Relaxed surfaces of Ho6AsP4 (Cmcm)

Miller indices refer to the conventional cell with roughly a = 4.0 Å, b = 13.1 Å, c = 19.9 Å. A slab's termination, or an adsorbate's site, needn't be the most stable one. Unless it was free, the lattice is the bulk crystal's, which may come from another functional.

A (025) slab (12 As, 72 Ho and 48 P atoms), relaxed in r2SCAN with the first 50 atoms held:
132
Lattice="3.9676 0 0 0 76.4438 0 0 0 25.3813" pbc="T T F"
Ho 1.984 12.962 10.913
Ho 0 51.184 10.913
Ho 0 16.326 11.069
Ho 1.984 54.548 11.069
Ho 1.984 19.69 11.226
Ho 0 57.912 11.226
Ho 0 23.116 11.412
Ho 1.984 26.498 11.446
Ho 1.984 61.338 11.412
Ho 0 64.72 11.446
Ho 1.984 30.491 11.852
Ho 0 68.713 11.852
P 0 32.357 12.164
P 1.984 70.579 12.164
Ho 1.984 34.33 12.29
Ho 0 72.552 12.29
As 0 28.252 12.516
As 1.984 66.474 12.516
P 0 13.976 12.609
P 0 36.245 12.576
P 1.984 52.198 12.609
P 1.984 74.467 12.576
P 1.984 17.402 12.739
P 0 55.624 12.739
Ho 0 0 12.769
P 0 20.82 12.799
Ho 1.984 38.222 12.769
P 1.984 59.042 12.799
P 1.984 24.246 12.929
P 0 62.468 12.929
P 1.984 1.977 12.962
As 1.984 9.97 13.022
P 0 40.199 12.962
As 0 48.192 13.022
Ho 0 3.892 13.248
Ho 1.984 42.114 13.248
P 1.984 5.865 13.374
P 0 44.087 13.374
Ho 0 7.731 13.686
Ho 1.984 45.952 13.686
Ho 0 11.724 14.092
Ho 1.984 15.106 14.126
Ho 1.984 49.945 14.092
Ho 0 53.328 14.126
Ho 0 18.531 14.312
Ho 1.984 56.753 14.312
Ho 1.984 21.896 14.469
Ho 0 60.118 14.469
Ho 0 25.26 14.626
Ho 1.984 63.482 14.626
Ho 1.984 10.775 7.865
Ho 0 14.132 7.9
Ho 0 48.997 7.865
Ho 1.984 52.354 7.9
Ho 1.984 17.602 8.02
Ho 0 55.824 8.02
Ho 0 20.951 8.131
Ho 1.984 59.172 8.131
Ho 0 25 8.604
P 1.984 26.826 8.626
Ho 1.984 63.222 8.604
P 0 65.048 8.626
P 1.984 8.479 9.141
P 0 46.701 9.141
As 1.984 22.681 9.166
P 1.984 30.638 9.154
As 0 60.903 9.166
P 0 68.86 9.154
P 0 11.83 9.333
Ho 0 28.703 9.254
P 1.984 50.052 9.333
Ho 1.984 66.924 9.254
P 1.984 15.253 9.364
Ho 0 32.638 9.442
P 0 53.475 9.364
Ho 1.984 70.86 9.442
P 0 18.684 9.507
P 1.984 34.589 9.478
P 1.984 56.906 9.507
P 0 72.81 9.478
P 0 0.281 9.916
Ho 0 36.535 9.858
P 1.984 38.503 9.916
Ho 1.984 74.757 9.858
As 0 4.25 10.244
As 1.984 42.472 10.244
Ho 1.984 2.178 10.253
Ho 0 40.4 10.253
Ho 1.984 6.139 10.605
Ho 0 44.361 10.605
Ho 0 9.477 10.691
Ho 1.984 47.699 10.691
Ho 1.984 28.585 14.993
Ho 0 32.36 14.956
Ho 0 66.807 14.993
Ho 1.984 70.582 14.956
As 1.984 34.177 15.321
Ho 0 36.188 15.301
As 0 72.399 15.321
Ho 1.984 74.41 15.301
P 1.984 38.046 15.632
P 0 76.268 15.632
Ho 1.984 1.767 15.689
Ho 0 39.989 15.689
P 0 29.988 15.931
P 1.984 68.21 15.931
P 1.984 19.527 16.026
P 0 57.749 16.026
P 0 3.688 16.071
Ho 1.984 5.624 16.097
P 0 22.925 16.144
P 1.984 41.91 16.071
Ho 0 43.846 16.097
P 1.984 61.147 16.144
Ho 1.984 9.528 16.309
P 1.984 26.242 16.262
Ho 0 47.75 16.309
P 0 64.464 16.262
P 0 7.612 16.4
As 0 15.544 16.36
P 1.984 45.834 16.4
As 1.984 53.765 16.36
P 0 11.413 16.913
Ho 1.984 13.23 16.934
P 1.984 49.635 16.913
Ho 0 51.452 16.934
Ho 1.984 17.27 17.412
Ho 0 55.492 17.412
Ho 0 20.586 17.522
Ho 1.984 24.012 17.54
Ho 1.984 58.808 17.522
Ho 0 62.234 17.54

A (131) slab (16 As, 96 Ho and 64 P atoms), relaxed in r2SCAN with the first 64 atoms held:
176
Lattice="17.6631 0 0 2.6737 20.1271 0 0 0 27.89" pbc="T T F"
P 5.332 19.309 11.741
P 14.163 19.309 11.741
Ho 0 0 12.125
Ho 8.832 0 12.125
P 6.173 0.818 12.509
P 15.005 0.818 12.509
Ho 7.093 15.006 12.731
Ho 15.924 15.006 12.731
As 4.238 14.994 12.812
As 13.069 14.994 12.812
Ho 3.519 1.525 12.88
Ho 12.35 1.525 12.88
Ho 10.576 13.22 12.965
Ho 19.407 13.22 12.965
P 7.942 12.48 13.143
P 16.774 12.48 13.143
P 0.889 2.394 13.298
P 9.721 2.394 13.298
Ho 5.313 11.528 13.292
Ho 14.144 11.528 13.292
P 2.658 10.744 13.444
P 11.49 10.744 13.444
Ho 10.576 16.649 13.47
Ho 19.407 16.649 13.47
Ho 8.832 9.85 13.575
Ho 17.663 9.85 13.575
Ho 7.087 3.051 13.681
Ho 15.919 3.051 13.681
P 6.173 8.956 13.707
P 15.005 8.956 13.707
Ho 3.519 8.172 13.859
Ho 12.35 8.172 13.859
P 7.942 17.306 13.853
P 16.774 17.306 13.853
P 9.721 7.22 14.008
P 18.552 7.22 14.008
Ho 7.087 6.481 14.185
Ho 15.919 6.481 14.185
As 4.594 4.706 14.339
As 13.425 4.706 14.339
Ho 5.313 18.175 14.271
Ho 14.144 18.175 14.271
Ho 1.739 4.694 14.42
Ho 10.571 4.694 14.42
P 2.658 18.882 14.642
P 11.49 18.882 14.642
Ho 8.832 19.7 15.026
Ho 17.663 19.7 15.026
P 3.5 0.391 15.409
P 12.331 0.391 15.409
Ho 4.419 14.579 15.631
Ho 13.25 14.579 15.631
As 10.396 14.567 15.712
As 19.227 14.567 15.712
Ho 0.845 1.098 15.78
Ho 9.677 1.098 15.78
Ho 7.902 12.793 15.866
Ho 16.733 12.793 15.866
P 5.268 12.053 16.043
P 14.1 12.053 16.043
P 7.047 1.967 16.198
P 15.879 1.967 16.198
Ho 2.639 11.101 16.192
Ho 11.47 11.101 16.192
Ho 6.956 17.483 7.944
Ho 15.788 17.483 7.944
P 4.435 18.204 8.023
P 13.266 18.204 8.023
Ho 10.675 19.004 8.601
Ho 19.506 19.004 8.601
P 7.984 19.776 8.751
P 16.816 19.776 8.751
Ho 2.649 0.396 9.332
Ho 11.481 0.396 9.332
P 8.808 1.285 9.509
P 17.639 1.285 9.509
Ho 9.762 15.422 9.899
Ho 18.593 15.422 9.899
As 6.894 15.475 9.937
As 15.725 15.475 9.937
Ho 6.161 1.904 10.072
Ho 14.993 1.904 10.072
P 1.766 12.862 10.13
P 10.597 12.862 10.13
P 3.559 2.87 10.307
P 12.39 2.87 10.307
Ho 4.375 13.634 10.253
Ho 13.207 13.634 10.253
P 5.329 11.156 10.429
P 14.16 11.156 10.429
Ho 7.99 11.929 10.527
Ho 16.821 11.929 10.527
Ho 4.402 17.081 10.527
Ho 13.234 17.081 10.527
P 8.824 9.38 10.699
P 17.655 9.38 10.699
Ho 0.909 3.413 10.839
Ho 9.741 3.413 10.839
Ho 2.667 10.276 10.794
Ho 11.498 10.276 10.794
P 3.566 7.627 11.002
P 12.398 7.627 11.002
P 10.602 17.744 10.965
P 19.434 17.744 10.965
Ho 6.174 8.61 11.063
Ho 15.005 8.61 11.063
As 7.325 5.152 11.348
As 16.156 5.152 11.348
Ho 9.751 6.961 11.356
Ho 18.582 6.961 11.356
Ho 7.977 18.582 11.383
Ho 16.809 18.582 11.383
Ho 4.447 5.124 11.514
Ho 13.278 5.124 11.514
P 8.823 10.305 16.31
P 17.654 10.305 16.31
Ho 6.155 9.436 16.46
Ho 14.987 9.436 16.46
Ho 7.855 16.225 16.458
Ho 16.687 16.225 16.458
Ho 4.429 2.649 16.605
Ho 13.26 2.649 16.605
P 3.505 8.532 16.601
P 12.337 8.532 16.601
Ho 9.685 7.753 16.749
Ho 18.516 7.753 16.749
P 5.248 16.86 16.834
P 14.079 16.86 16.834
P 7.066 6.849 16.894
P 15.897 6.849 16.894
Ho 4.447 6.047 17.102
Ho 13.278 6.047 17.102
Ho 2.669 17.797 17.12
Ho 11.5 17.797 17.12
As 1.928 4.316 17.213
As 10.76 4.316 17.213
Ho 7.853 4.298 17.284
Ho 16.684 4.298 17.284
P 8.832 18.421 17.663
P 17.663 18.421 17.663
Ho 6.164 19.327 17.824
Ho 14.995 19.327 17.824
P 3.502 20.074 18.418
P 12.334 20.074 18.418
Ho 10.44 14.121 18.454
Ho 19.271 14.121 18.454
Ho 6.993 0.714 18.56
Ho 15.825 0.714 18.56
As 7.795 13.675 18.616
As 16.627 13.675 18.616
Ho 5.299 12.342 18.69
Ho 14.13 12.342 18.69
Ho 8.79 10.756 18.945
Ho 17.622 10.756 18.945
P 2.609 11.728 19.041
P 11.44 11.728 19.041
P 4.373 1.485 19.199
P 13.205 1.485 19.199
Ho 3.491 9.03 19.248
Ho 12.322 9.03 19.248
Ho 1.741 2.28 19.312
Ho 10.573 2.28 19.312
P 6.157 9.913 19.325
P 14.988 9.913 19.325
Ho 7.014 7.355 19.523
Ho 15.846 7.355 19.523
P 9.665 8.165 19.599
P 18.497 8.165 19.599
Ho 1.746 5.674 19.809
Ho 10.578 5.674 19.809
Ho 5.309 3.916 19.917
Ho 14.141 3.916 19.917
P 4.382 6.45 19.923
P 13.214 6.45 19.923
As 8.166 3.912 20.081
As 16.997 3.912 20.081

A (133) slab (16 As, 96 Ho and 64 P atoms), relaxed in r2SCAN with the first 66 atoms held:
176
Lattice="17.6631 0 0 8.0212 21.768 0 0 0 28.0084" pbc="T T F"
P 3.563 3.179 11.75
P 12.395 3.179 11.75
Ho 12.44 16.671 11.883
Ho 21.272 16.671 11.883
As 9.585 16.638 11.957
As 18.417 16.638 11.957
P 10.679 21.082 12.076
P 19.511 21.082 12.076
Ho 9.761 3.71 12.294
Ho 18.593 3.71 12.294
Ho 0 0 12.663
Ho 8.832 0 12.663
Ho 7.092 18.058 13.033
Ho 15.923 18.058 13.033
P 6.173 0.686 13.251
P 15.005 0.686 13.251
Ho 4.413 5.097 13.444
As 7.268 5.13 13.37
Ho 13.244 5.097 13.444
As 16.099 5.13 13.37
P 13.29 18.589 13.577
P 22.121 18.589 13.577
Ho 9.761 6.882 13.694
Ho 18.593 6.882 13.694
P 3.563 7.642 13.72
P 12.395 7.642 13.72
Ho 3.519 1.269 13.797
Ho 12.35 1.269 13.797
Ho 6.193 8.599 13.83
Ho 15.024 8.599 13.83
P 8.847 9.395 13.893
P 17.679 9.395 13.893
Ho 11.505 10.292 14.004
Ho 20.337 10.292 14.004
P 5.332 11.188 14.115
P 14.163 11.188 14.115
Ho 7.986 11.985 14.178
Ho 16.818 11.985 14.178
Ho 10.66 19.315 14.211
Ho 19.492 19.315 14.211
P 10.616 12.942 14.288
P 19.448 12.942 14.288
Ho 13.249 13.702 14.314
Ho 22.081 13.702 14.314
P 0.889 1.995 14.431
P 9.721 1.995 14.431
As 6.911 15.454 14.639
Ho 9.766 15.486 14.564
As 15.743 15.454 14.639
Ho 18.598 15.486 14.564
P 8.006 19.898 14.757
P 16.837 19.898 14.757
Ho 7.087 2.526 14.975
Ho 15.919 2.526 14.975
Ho 14.179 20.584 15.345
Ho 23.011 20.584 15.345
Ho 13.249 16.873 15.715
Ho 22.081 16.873 15.715
P 11.521 21.27 15.933
P 20.352 21.27 15.933
Ho 1.739 3.913 16.126
As 4.594 3.946 16.051
Ho 10.571 3.913 16.126
As 13.425 3.946 16.051
P 10.616 17.405 16.259
P 19.448 17.405 16.259
Ho 12.327 20.427 7.906
Ho 21.159 20.427 7.906
P 9.774 20.958 8.229
P 18.605 20.958 8.229
Ho 16.039 21.634 8.978
Ho 24.871 21.634 8.978
P 5.317 0.626 9.304
P 14.149 0.626 9.304
Ho 15.026 17.875 9.38
Ho 23.858 17.875 9.38
As 12.384 18.299 9.592
As 21.216 18.299 9.592
Ho 2.638 1.132 10.081
Ho 11.469 1.132 10.081
Ho 9.81 19.196 10.37
Ho 18.641 19.196 10.37
P 8.815 1.961 10.488
P 17.646 1.961 10.488
Ho 7.218 6.307 10.846
Ho 16.05 6.307 10.846
As 9.862 6.785 10.806
As 18.694 6.785 10.806
P 6.222 8.771 10.919
P 15.053 8.771 10.919
P 15.982 19.783 10.907
P 24.813 19.783 10.907
Ho 3.533 8.072 11.092
Ho 12.365 8.072 11.092
P 11.509 10.591 11.121
P 20.341 10.591 11.121
Ho 6.149 2.422 11.177
Ho 14.98 2.422 11.177
Ho 8.873 9.685 11.245
Ho 17.705 9.685 11.245
P 7.992 12.369 11.317
P 16.823 12.369 11.317
Ho 5.341 11.429 11.426
Ho 14.172 11.429 11.426
P 13.261 14.09 11.487
P 22.092 14.09 11.487
Ho 13.322 20.478 11.514
Ho 22.154 20.478 11.514
Ho 10.649 13.104 11.609
Ho 19.481 13.104 11.609
Ho 7.045 14.861 11.701
Ho 15.877 14.861 11.701
Ho 7.104 5.695 16.386
Ho 15.936 5.695 16.386
P 9.732 6.479 16.414
P 18.563 6.479 16.414
Ho 0.857 0.104 16.476
Ho 9.688 0.104 16.476
Ho 3.527 7.407 16.491
Ho 12.359 7.407 16.491
P 6.18 8.233 16.56
P 15.011 8.233 16.56
Ho 8.84 9.134 16.687
Ho 17.671 9.134 16.687
P 11.486 10.021 16.781
P 20.318 10.021 16.781
Ho 8.047 18.205 16.848
Ho 16.878 18.205 16.848
Ho 5.282 10.91 16.921
Ho 14.114 10.91 16.921
P 7.94 11.846 17.009
P 16.772 11.846 17.009
Ho 10.638 12.574 17.003
Ho 19.47 12.574 17.003
P 7.067 0.797 17.098
P 15.899 0.797 17.098
As 13.111 13.927 17.153
As 21.943 13.927 17.153
Ho 6.931 14.337 17.175
Ho 15.762 14.337 17.175
P 14.212 18.62 17.528
P 23.044 18.62 17.528
Ho 4.44 1.314 17.698
Ho 13.271 1.314 17.698
Ho 11.544 19.454 17.935
Ho 20.375 19.454 17.935
As 1.947 2.718 18.695
As 10.779 2.718 18.695
P 8.886 20.029 18.709
P 17.717 20.029 18.709
Ho 7.915 2.736 18.753
Ho 16.747 2.736 18.753
Ho 4.47 4.544 18.871
Ho 13.302 4.544 18.871
Ho 15.017 20.711 19.037
Ho 23.848 20.711 19.037
Ho 9.687 6.269 19.067
Ho 18.519 6.269 19.067
P 7.078 5.264 19.197
P 15.909 5.264 19.197
Ho 6.181 7.931 19.238
Ho 15.013 7.931 19.238
P 3.518 6.974 19.35
P 12.349 6.974 19.35
Ho 11.567 9.569 19.418
Ho 20.399 9.569 19.418
P 8.863 8.782 19.58
P 17.694 8.782 19.58
Ho 7.819 11.191 19.611
Ho 16.65 11.191 19.611
P 5.291 10.507 19.733
P 14.122 10.507 19.733
P 12.433 21.342 19.814
P 21.265 21.342 19.814
Ho 1.892 0.256 20.087
Ho 10.724 0.256 20.087

A (025) slab (12 As, 72 Ho and 48 P atoms), relaxed in r2SCAN with the first 50 atoms held:
132
Lattice="3.9676 0 0 0 76.4438 0 0 0 25.5381" pbc="T T F"
Ho 0 7.392 10.913
Ho 1.984 45.614 10.913
Ho 1.984 10.757 11.069
Ho 0 48.978 11.069
Ho 0 14.121 11.226
Ho 1.984 52.343 11.226
Ho 1.984 17.546 11.412
Ho 0 20.929 11.446
Ho 0 55.768 11.412
Ho 1.984 59.151 11.446
Ho 0 24.922 11.852
Ho 1.984 63.144 11.852
P 1.984 26.787 12.164
P 0 65.009 12.164
Ho 0 28.76 12.29
Ho 1.984 66.982 12.29
As 1.984 22.682 12.516
As 0 60.904 12.516
P 1.984 8.406 12.609
P 1.984 30.675 12.576
P 0 46.628 12.609
P 0 68.897 12.576
P 0 11.832 12.739
P 1.984 50.054 12.739
P 1.984 15.25 12.799
Ho 0 32.652 12.769
P 0 53.472 12.799
Ho 1.984 70.874 12.769
P 0 18.676 12.929
P 1.984 56.898 12.929
As 0 4.4 13.022
P 1.984 34.629 12.962
As 1.984 42.622 13.022
P 0 72.851 12.962
Ho 0 36.544 13.248
Ho 1.984 74.766 13.248
P 0 0.295 13.374
P 1.984 38.517 13.374
Ho 1.984 2.161 13.686
Ho 0 40.383 13.686
Ho 1.984 6.154 14.092
Ho 0 9.537 14.126
Ho 0 44.376 14.092
Ho 1.984 47.758 14.126
Ho 1.984 12.962 14.312
Ho 0 51.184 14.312
Ho 0 16.326 14.469
Ho 1.984 54.548 14.469
Ho 1.984 19.69 14.626
Ho 0 57.912 14.626
Ho 0 5.205 7.864
Ho 1.984 8.562 7.9
Ho 0 12.031 8.02
Ho 0 46.861 7.996
Ho 1.984 50.291 8.016
Ho 1.984 15.384 8.13
Ho 0 53.603 8.129
Ho 1.984 19.421 8.603
P 0 21.237 8.625
Ho 0 57.654 8.605
P 1.984 59.479 8.626
P 0 2.91 9.141
P 0 25.039 9.138
As 0 17.103 9.184
Ho 1.984 23.123 9.231
As 1.984 55.338 9.165
P 1.984 63.291 9.155
P 1.984 6.261 9.333
P 0 44.632 9.275
Ho 0 61.356 9.252
P 0 9.683 9.364
Ho 1.984 27.027 9.44
P 1.984 47.95 9.393
Ho 0 65.291 9.441
P 1.984 13.116 9.506
P 0 28.964 9.467
P 0 51.345 9.513
P 1.984 67.241 9.478
P 1.984 40.886 9.608
Ho 1.984 30.885 9.849
P 0 32.827 9.906
Ho 0 69.188 9.857
P 1.984 71.155 9.917
Ho 1.984 34.686 10.237
As 0 36.697 10.214
As 1.984 75.123 10.247
Ho 0 73.053 10.253
Ho 0 42.29 10.545
Ho 0 0.569 10.604
Ho 1.984 38.514 10.582
Ho 1.984 3.908 10.691
Ho 0 23.175 14.847
Ho 1.984 26.514 14.934
Ho 1.984 61.237 14.993
Ho 0 65.013 14.956
As 0 28.403 15.291
Ho 1.984 30.474 15.285
As 1.984 66.83 15.324
Ho 0 68.841 15.301
P 0 32.371 15.621
P 1.984 70.699 15.632
Ho 1.984 34.339 15.681
Ho 0 72.642 15.689
P 0 62.641 15.93
P 0 13.966 16.032
P 1.984 52.182 16.025
Ho 0 0.055 16.098
P 0 36.285 16.06
Ho 1.984 38.235 16.097
P 0 55.577 16.145
P 1.984 74.562 16.071
P 1.984 17.4 16.174
P 0 20.821 16.205
Ho 0 3.96 16.307
Ho 1.984 42.17 16.286
P 1.984 58.894 16.263
P 1.984 2.043 16.4
As 1.984 9.98 16.354
P 1.984 24.173 16.397
P 0 40.236 16.383
As 0 48.188 16.373
P 1.984 5.845 16.913
Ho 0 7.662 16.935
P 0 44.047 16.912
Ho 1.984 45.872 16.933
Ho 0 11.699 17.408
Ho 1.984 49.924 17.409
Ho 1.984 15.052 17.518
Ho 0 53.236 17.523
Ho 1.984 56.665 17.542
Ho 0 18.52 17.638
Ho 1.984 21.877 17.674

A (013) slab (8 As, 48 Ho and 32 P atoms, net moment 4.3 μB), relaxed in r2SCAN with the first 26 atoms held:
88
Lattice="3.9676 0 0 0 43.9232 0 0 0 27.9964" pbc="T T F"
P 1.984 0.921 12.281
P 0 41.419 12.417
P 1.984 38.007 12.622
P 0 34.581 12.757
As 1.984 30.619 13.479
Ho 0 8.868 13.586
Ho 0 12.881 13.682
Ho 1.984 5.493 13.814
P 1.984 14.765 13.849
Ho 0 16.742 13.822
Ho 0 2.064 13.894
P 1.984 18.673 13.959
Ho 0 20.659 13.998
P 1.984 22.645 14.038
Ho 1.984 42.621 13.998
P 1.984 26.553 14.148
Ho 0 39.255 14.102
Ho 0 24.577 14.174
Ho 1.984 35.825 14.182
Ho 0 28.438 14.314
Ho 0 32.45 14.41
As 1.984 10.7 14.518
P 0 6.737 15.239
P 1.984 3.312 15.375
P 0 43.823 15.58
P 1.984 40.397 15.716
P 1.984 3.152 7.7
Ho 0 41.227 7.742
Ho 0 1.329 7.864
Ho 1.984 37.922 7.881
P 1.984 6.975 8.013
P 1.984 10.909 8.043
P 1.984 14.836 8.123
Ho 0 34.528 8.12
Ho 0 5.079 8.204
Ho 0 8.962 8.171
Ho 0 12.812 8.274
Ho 0 16.611 8.399
As 1.984 43.013 8.687
P 0 39.086 9.298
P 1.984 35.713 9.446
P 0 32.376 9.54
P 1.984 28.661 10.206
Ho 1.984 2.928 10.503
Ho 1.984 7.026 10.749
P 0 8.918 10.89
Ho 1.984 10.87 10.862
Ho 1.984 40.208 10.924
Ho 0 43.62 10.863
P 0 12.809 10.999
Ho 1.984 14.79 11.029
P 0 16.78 11.042
Ho 0 30.141 11.02
P 0 20.665 11.117
As 0 24.534 11.135
Ho 1.984 33.488 11.078
Ho 0 36.877 11.059
Ho 1.984 18.757 11.197
Ho 1.984 22.541 11.322
As 0 4.865 11.437
Ho 1.984 26.373 11.368
As 0 36.448 16.375
Ho 1.984 14.722 16.624
Ho 1.984 18.687 16.673
Ho 1.984 7.892 16.793
Ho 0 11.387 16.788
Ho 1.984 22.571 16.771
Ho 1.984 30.431 16.758
Ho 0 4.539 16.939
As 0 16.63 16.854
P 0 20.608 16.861
Ho 1.984 26.491 16.884
P 0 24.543 16.997
P 0 28.506 17.015
Ho 1.984 1.117 17.088
Ho 1.984 34.175 17.125
P 0 32.354 17.245
Ho 0 41.652 17.223
Ho 1.984 38.272 17.289
P 0 9.138 18.299
P 1.984 12.498 18.264
P 1.984 5.754 18.542
P 0 2.352 18.69
As 1.984 42.687 19.028
Ho 1.984 10.299 19.692
Ho 0 6.981 19.922
Ho 1.984 3.554 20.087
Ho 0 0.204 20.243

A (013) slab (8 As, 48 Ho and 32 P atoms, net moment 3.5 μB), relaxed in r2SCAN with the first 27 atoms held:
88
Lattice="3.9676 0 0 0 43.9232 0 0 0 27.8758" pbc="T T F"
As 1.984 22.332 11.667
P 0 18.369 12.388
P 1.984 14.944 12.524
P 0 11.531 12.729
P 1.984 8.106 12.865
As 0 4.144 13.586
Ho 1.984 26.316 13.694
Ho 1.984 30.329 13.79
Ho 0 22.941 13.922
Ho 1.984 34.19 13.929
Ho 1.984 19.512 14.002
P 0 32.213 13.956
Ho 0 16.146 14.106
P 0 36.121 14.066
Ho 1.984 38.107 14.106
P 0 40.093 14.145
Ho 1.984 12.779 14.21
P 0 0.078 14.255
Ho 0 9.35 14.29
Ho 1.984 42.025 14.282
Ho 1.984 1.962 14.421
Ho 1.984 5.975 14.518
As 0 28.148 14.625
P 1.984 24.185 15.346
P 0 20.76 15.482
P 1.984 17.347 15.687
P 0 13.922 15.823
P 0 20.606 7.842
Ho 1.984 14.756 7.853
Ho 0 11.451 7.991
Ho 1.984 18.785 8
P 0 24.419 8.138
P 0 28.353 8.149
Ho 1.984 8.055 8.229
P 0 32.264 8.238
As 0 36.257 8.233
Ho 1.984 22.525 8.343
Ho 1.984 26.413 8.273
Ho 1.984 30.301 8.362
Ho 1.984 34.156 8.447
Ho 1.984 38.092 8.642
As 0 16.539 8.796
P 1.984 12.615 9.408
P 1.984 5.901 9.647
P 0 9.241 9.553
P 0 2.193 10.291
Ho 0 20.401 10.651
Ho 0 24.476 10.873
Ho 0 28.317 10.947
Ho 0 13.735 11.039
Ho 1.984 17.146 10.982
P 1.984 26.365 10.996
Ho 1.984 3.666 11.125
P 1.984 30.247 11.105
Ho 0 32.239 11.108
Ho 0 7.015 11.186
Ho 1.984 10.403 11.169
P 1.984 34.195 11.159
As 1.984 42.001 11.204
Ho 0 36.135 11.265
P 1.984 38.114 11.291
Ho 0 40.034 11.416
Ho 0 43.844 11.475
As 1.984 9.971 16.491
Ho 0 32.174 16.736
Ho 0 36.141 16.777
Ho 0 3.95 16.878
Ho 0 25.363 16.877
Ho 1.984 28.837 16.898
Ho 0 40.016 16.877
Ho 0 0.012 16.991
Ho 1.984 21.98 17.044
As 1.984 34.078 16.963
P 1.984 38.059 16.981
P 1.984 2.03 17.122
P 1.984 41.992 17.103
Ho 0 7.694 17.233
Ho 1.984 15.129 17.218
Ho 0 18.618 17.199
P 1.984 5.871 17.358
Ho 0 11.782 17.389
P 1.984 26.586 18.407
P 0 29.947 18.374
P 0 23.224 18.607
P 1.984 19.716 18.882
Ho 0 27.745 19.796
Ho 1.984 24.414 20.018
Ho 0 21.039 20.105

A (013) slab (8 As, 48 Ho and 32 P atoms), relaxed in r2SCAN with the first 48 atoms held:
88
Lattice="3.9676 0 0 0 43.9232 0 0 0 30.9545" pbc="T T F"
P 0 6.737 12.281
P 1.984 3.312 12.417
P 0 43.823 12.622
P 1.984 40.397 12.757
As 0 36.435 13.479
Ho 1.984 14.684 13.586
Ho 1.984 18.697 13.682
Ho 0 11.309 13.814
P 0 20.581 13.849
Ho 1.984 22.558 13.822
Ho 1.984 7.88 13.894
Ho 0 4.514 13.998
P 0 24.489 13.959
Ho 1.984 26.475 13.998
P 0 28.461 14.038
Ho 1.984 1.147 14.102
P 0 32.369 14.148
Ho 1.984 30.393 14.174
Ho 0 41.641 14.182
Ho 1.984 34.254 14.314
Ho 1.984 38.266 14.41
As 0 16.516 14.518
P 1.984 12.553 15.239
P 0 9.128 15.375
P 1.984 5.715 15.58
P 0 2.29 15.716
As 1.984 42.251 16.437
Ho 0 20.5 16.544
Ho 0 24.513 16.64
Ho 1.984 17.125 16.772
P 1.984 26.397 16.807
Ho 0 28.374 16.78
Ho 0 13.696 16.852
P 1.984 30.305 16.917
Ho 1.984 10.33 16.956
Ho 0 32.291 16.956
P 1.984 34.277 16.996
Ho 1.984 3.534 17.14
Ho 0 6.963 17.06
Ho 0 36.209 17.133
P 1.984 38.185 17.106
Ho 0 40.07 17.272
Ho 0 0.159 17.368
As 1.984 22.332 17.476
P 0 18.369 18.197
P 1.984 14.944 18.333
P 0 11.531 18.538
P 1.984 8.106 18.674
Ho 1.984 2.918 7.729
Ho 0 43.48 8.02
As 0 4.386 8.959
P 1.984 0.82 9.344
P 0 41.282 9.482
Ho 1.984 5.456 10.75
Ho 0 8.863 10.714
P 1.984 14.791 10.757
Ho 0 2.082 10.917
Ho 0 12.979 10.887
P 1.984 18.633 10.96
P 1.984 22.588 11.004
Ho 1.984 42.564 11.037
Ho 0 20.627 11.124
P 1.984 26.528 11.099
Ho 0 16.728 11.211
Ho 0 24.493 11.235
Ho 0 39.375 11.297
Ho 0 28.307 11.385
As 1.984 10.681 11.643
As 0 4.162 19.311
Ho 1.984 30.459 19.569
Ho 1.984 19.391 19.657
Ho 1.984 34.273 19.72
Ho 1.984 42.039 19.743
Ho 1.984 38.14 19.83
Ho 0 16.202 19.918
P 0 32.238 19.856
Ho 1.984 12.761 20.037
P 0 36.179 19.951
P 0 40.133 19.995
Ho 1.984 1.864 20.067
P 0 0.052 20.197
Ho 1.984 5.98 20.241
Ho 0 9.387 20.205
P 1.984 17.485 21.473
P 0 14.024 21.611
As 1.984 10.457 21.996
Ho 1.984 15.286 22.934
Ho 0 11.925 23.225
